Relaxed point defects in NiCu15 (P-6m2)

Each is one defect in a periodic cell, named by the atoms that it adds and removes. Nearby atoms may have rearranged, and its site needn't be the most stable one. Unless it was free, the lattice is the bulk crystal's, which may come from another functional.

One interstitial Cu atom (Cu61Ni4), relaxed in r2SCAN with the lattice free:
65
Lattice="5.0397 0.0084 8.3338 5.0396 -0.0085 -8.3339 -5.0396 8.9296 0.0091" pbc="T T T"
Ni 0.001 8.919 -8.299
Cu 2.522 3.055 -6.278
Cu 3.788 0.748 -6.212
Cu -0.029 7.457 -6.215
Cu 1.153 5.266 -6.062
Cu 6.083 2.155 -4.437
Cu 1.316 2.24 -4.156
Cu 3.727 2.24 -4.156
Cu 5.065 4.431 -4.107
Cu 2.522 4.477 -4.111
Cu 1.257 6.709 -4.09
Cu 3.786 6.709 -4.09
Cu -2.518 8.91 -4.142
Cu -0.026 8.88 -4.145
Cu 1.256 0.766 -2.077
Cu 3.787 0.766 -2.077
Cu -0.13 2.943 -2.097
Cu 5.173 2.943 -2.097
Cu 2.522 2.984 -2.065
Cu -1.233 5.341 -2.075
Cu -2.518 7.494 -2.073
Cu 6.232 0.534 -2.012
Cu 1.254 5.154 -2.033
Cu 3.789 5.154 -2.033
Cu 2.522 7.35 -2.039
Cu -0.012 7.42 -2.049
Cu 2.522 0.06 -0.022
Cu 6.279 2.089 0.044
Cu 8.843 2.089 0.044
Cu 1.249 2.259 -0.026
Cu 3.795 2.259 -0.026
Cu -0.09 4.479 0.002
Ni 2.522 4.454 0.017
Cu 5.133 4.479 0.002
Cu 1.26 6.657 0.035
Cu 3.783 6.657 0.035
Cu -3.829 6.858 0.036
Cu -1.207 6.858 0.036
Ni 0.003 8.927 0.034
Cu 2.522 8.854 0.06
Ni -2.518 5.011 0.459
Cu 1.262 0.696 2.017
Cu 3.782 0.696 2.017
Cu -0.05 3.034 2.002
Cu 2.522 2.964 2.039
Cu 5.094 3.034 2.002
Cu 6.295 0.756 2.122
Cu 1.296 5.183 2.102
Cu 3.747 5.183 2.102
Cu -2.518 7.408 2.12
Cu 2.522 7.437 2.115
Cu 0.033 7.465 2.119
Cu -1.149 5.274 2.272
Cu 4 2.164 3.897
Cu 2.522 0.033 4.172
Cu 2.522 4.362 4.247
Cu 5.018 4.44 4.227
Cu 1.273 6.666 4.168
Cu 3.77 6.666 4.168
Cu 0.03 8.888 4.189
Cu 2.522 2.234 5.556
Cu 3.851 0.543 6.322
Cu 1.236 5.349 6.259
Cu 0.016 7.428 6.285
Cu 2.522 3.635 7.163
